Relaxed surfaces of Er2FeSi2 (C2/m)

Miller indices refer to the conventional cell with roughly a = 10.4 Å, b = 4.1 Å, c = 9.9 Å, beta = 118.5°. A slab's termination, or an adsorbate's site, needn't be the most stable one. Unless it was free, the lattice is the bulk crystal's, which may come from another functional.

A (010) slab (40 Er, 20 Fe and 40 Si atoms), relaxed in RPBE:
100
Lattice="9.9702 0 0 0.0966 18.3625 0 0 0 23.6495" pbc="T T F"
Si 2.348 3.326 7.637
Er 3.35 9.016 7.648
Si 7.381 12.507 7.637
Er 8.384 18.198 7.648
Er 1.686 0.129 7.662
Er 4.854 1.838 7.72
Si 6.329 4.559 7.699
Si 8.715 4.597 7.7
Si 2.713 5.967 7.671
Fe 5.026 6.579 7.745
Er 0.171 7.334 7.711
Er 6.72 9.31 7.662
Er 9.888 11.019 7.72
Si 1.392 13.74 7.699
Si 3.778 13.778 7.7
Si 7.746 15.149 7.671
Fe 0.089 15.76 7.745
Er 5.204 16.515 7.711
Fe 0.09 2.604 7.796
Fe 5.123 11.785 7.796
Si 6.248 0.032 9.67
Fe 2.468 2.066 9.659
Si 4.936 7.815 9.744
Si 8.766 9.121 9.674
Si 1.312 9.214 9.67
Fe 7.502 11.248 9.659
Si 9.97 16.997 9.744
Si 3.83 18.303 9.674
Si 0.122 1.374 9.769
Er 7.619 2.839 9.76
Er 0.788 4.611 9.774
Er 4.256 4.592 9.763
Er 7.401 6.329 9.761
Fe 2.604 7.13 9.782
Si 5.156 10.555 9.769
Er 2.682 12.02 9.76
Er 5.821 13.792 9.774
Er 9.289 13.773 9.763
Er 2.464 15.511 9.761
Fe 7.637 16.311 9.782
Er 1.738 0.022 11.83
Er 4.853 1.716 11.817
Si 2.384 3.184 11.803
Si 6.255 4.557 11.819
Si 8.751 4.62 11.831
Si 2.652 5.993 11.847
Fe 4.973 6.685 11.797
Er 0.183 7.461 11.832
Er 3.298 9.155 11.819
Er 6.771 9.203 11.83
Er 9.886 10.897 11.817
Si 7.417 12.365 11.803
Si 1.318 13.738 11.819
Si 3.814 13.801 11.831
Si 7.686 15.174 11.847
Fe 10.007 15.866 11.797
Er 5.217 16.642 11.832
Er 8.332 18.336 11.819
Fe 0.063 2.492 11.852
Fe 5.096 11.673 11.852
Si 0.1 1.361 13.906
Fe 2.432 2.047 13.868
Er 7.606 2.847 13.889
Er 0.78 4.585 13.887
Er 4.248 4.566 13.875
Er 7.387 6.338 13.89
Si 4.914 7.803 13.881
Si 5.133 10.543 13.906
Fe 7.466 11.228 13.868
Er 2.669 12.029 13.889
Er 9.282 13.747 13.875
Er 5.814 13.766 13.887
Er 2.45 15.519 13.89
Si 9.947 16.984 13.881
Si 6.24 0.056 13.976
Fe 2.568 7.11 13.99
Si 8.758 9.144 13.98
Si 1.303 9.237 13.976
Fe 7.601 16.292 13.99
Si 3.821 18.326 13.98
Er 4.865 1.843 15.938
Fe 9.98 2.598 15.904
Si 6.291 4.58 15.949
Fe 4.946 6.573 15.854
Er 0.182 7.339 15.929
Er 9.898 11.024 15.938
Fe 5.044 11.779 15.904
Si 1.355 13.761 15.949
Fe 9.98 15.754 15.854
Er 5.215 16.52 15.929
Er 1.686 0.161 16.001
Si 2.323 3.21 15.979
Si 8.678 4.618 15.95
Si 2.688 5.851 16.013
Er 3.35 9.048 15.987
Er 6.719 9.342 16.001
Si 7.356 12.391 15.979
Si 3.741 13.799 15.95
Si 7.721 15.032 16.013
Er 8.383 18.229 15.987

A (010) slab with CH3 added as an adsorbate (1 C, 40 Er, 20 Fe, 3 H and 40 Si atoms, net moment 0.5 μB), relaxed in RPBE with the first 60 atoms held:
104
Lattice="9.9702 0 0 0.0966 18.3625 0 0 0 23.6495" pbc="T T F"
Er 1.686 0.129 6.412
Si 2.348 3.326 6.387
Si 6.329 4.559 6.449
Si 2.713 5.967 6.421
Er 3.35 9.016 6.398
Er 6.72 9.31 6.412
Si 7.381 12.507 6.387
Si 1.392 13.74 6.449
Si 7.746 15.149 6.421
Er 8.384 18.198 6.398
Er 4.854 1.838 6.47
Fe 0.09 2.604 6.546
Si 8.715 4.597 6.45
Fe 5.026 6.579 6.495
Er 0.171 7.334 6.461
Er 9.888 11.019 6.47
Fe 5.123 11.785 6.546
Si 3.778 13.778 6.45
Fe 0.089 15.76 6.495
Er 5.204 16.515 6.461
Si 6.248 0.032 8.42
Fe 2.468 2.066 8.409
Si 8.766 9.121 8.424
Si 1.312 9.214 8.42
Fe 7.502 11.248 8.409
Si 3.83 18.303 8.424
Si 0.122 1.374 8.519
Er 7.619 2.839 8.51
Er 0.788 4.611 8.524
Er 4.256 4.592 8.513
Er 7.401 6.329 8.511
Fe 2.604 7.13 8.532
Si 4.936 7.815 8.494
Si 5.156 10.555 8.519
Er 2.682 12.02 8.51
Er 5.821 13.792 8.524
Er 9.289 13.773 8.513
Er 2.464 15.511 8.511
Fe 7.637 16.311 8.532
Si 9.97 16.997 8.494
Fe 4.973 6.685 10.547
Fe 10.007 15.866 10.547
Er 1.738 0.022 10.58
Er 4.853 1.716 10.567
Fe 0.063 2.492 10.602
Si 2.384 3.184 10.553
Si 6.255 4.557 10.569
Si 8.751 4.62 10.581
Si 2.652 5.993 10.597
Er 0.183 7.461 10.582
Er 3.298 9.155 10.569
Er 6.771 9.203 10.58
Er 9.886 10.897 10.567
Fe 5.096 11.673 10.602
Si 7.417 12.365 10.553
Si 1.318 13.738 10.569
Si 3.814 13.801 10.581
Si 7.686 15.174 10.597
Er 5.217 16.642 10.582
Er 8.332 18.336 10.569
Fe 2.436 2.044 12.615
Er 0.781 4.586 12.641
Er 4.25 4.561 12.62
Er 7.383 6.346 12.643
Si 4.904 7.805 12.636
Fe 7.458 11.219 12.602
Er 2.67 12.032 12.628
Er 9.28 13.735 12.632
Er 2.449 15.514 12.647
Si 9.948 16.981 12.632
Si 6.241 0.055 12.726
Si 0.1 1.364 12.659
Er 7.609 2.857 12.652
Fe 2.562 7.113 12.748
Si 1.298 9.249 12.677
Si 8.754 9.152 12.748
Si 5.127 10.545 12.654
Er 5.819 13.755 12.65
Fe 7.6 16.289 12.739
Si 3.823 18.324 12.73
Fe 4.921 6.575 14.604
Fe 9.988 15.748 14.6
Er 4.867 1.846 14.688
Fe 9.968 2.607 14.66
Si 2.318 3.2 14.727
Si 6.292 4.592 14.702
Si 8.685 4.659 14.701
Er 0.231 7.4 14.695
Er 3.287 9.087 14.724
Er 6.684 9.333 14.744
Er 9.973 10.948 14.739
Fe 5.052 11.775 14.66
Si 7.388 12.34 14.723
Si 1.347 13.728 14.692
Si 3.736 13.793 14.703
Er 5.217 16.513 14.677
Er 8.384 18.216 14.739
Er 1.687 0.164 14.751
Si 2.681 5.83 14.755
Si 7.728 15.029 14.764
C 1.064 9.214 16.526
H 2.071 9.398 16.969
H 0.466 10.013 17.025
H 0.737 8.318 17.097
